Relaxed crystal structures

Re2Co2BeSi (Cmcm), relaxed in r2SCAN:
{"group": "Cmcm", "cell": {"a": 4.642, "b": 7.768, "c": 7.334}, "sites": [["Re", "8f", 0, 0.3318, 0.0661], ["Si", "4a", 0, 0, 0], ["Be", "4c", 0, 0.8222, 0.25], ["Co", "8g", 0.2553, 0.0813, 0.25]]}

Re2Co2BeSi (C2/m), relaxed in r2SCAN:
{"group": "C2/m", "cell": {"a": 7.77, "b": 4.643, "c": 4.51, "beta": 125.63}, "sites": [["Re", "4i", 0.625, 0, 0.3758], ["Si", "2a", 0, 0, 0], ["Be", "2c", 0, 0, 0.5], ["Co", "4e", 0.25, 0.25, 0]]}

CoOsBe (Imma), relaxed in r2SCAN:
{"group": "Imma", "cell": {"a": 4.595, "b": 4.387, "c": 6.125}, "sites": [["Os", "4e", 0, 0.25, 0.6283], ["Be", "4a", 0, 0, 0], ["Co", "4c", 0.25, 0.25, 0.25]]}

VReCo2Si2 (Imm2), relaxed in r2SCAN:
{"group": "Imm2", "cell": {"a": 4.634, "b": 4.682, "c": 6.339}, "sites": [["Re", "2a", 0, 0, 0.625], ["V", "2b", 0, 0.5, 0.3751], ["Si", "4d", 0, 0.2499, -0.0064], ["Co", "4c", 0.25, 0, 0.2415]]}

ReCoB (P-62m), relaxed in r2SCAN:
{"group": "P-62m", "cell": {"a": 5.55, "c": 3.35}, "sites": [["Re", "3g", 0.5862, 0, 0.5], ["Co", "3f", 0.2476, 0, 0], ["B", "1b", 0, 0, 0.5], ["B", "2c", "1/3", "2/3", 0]]}
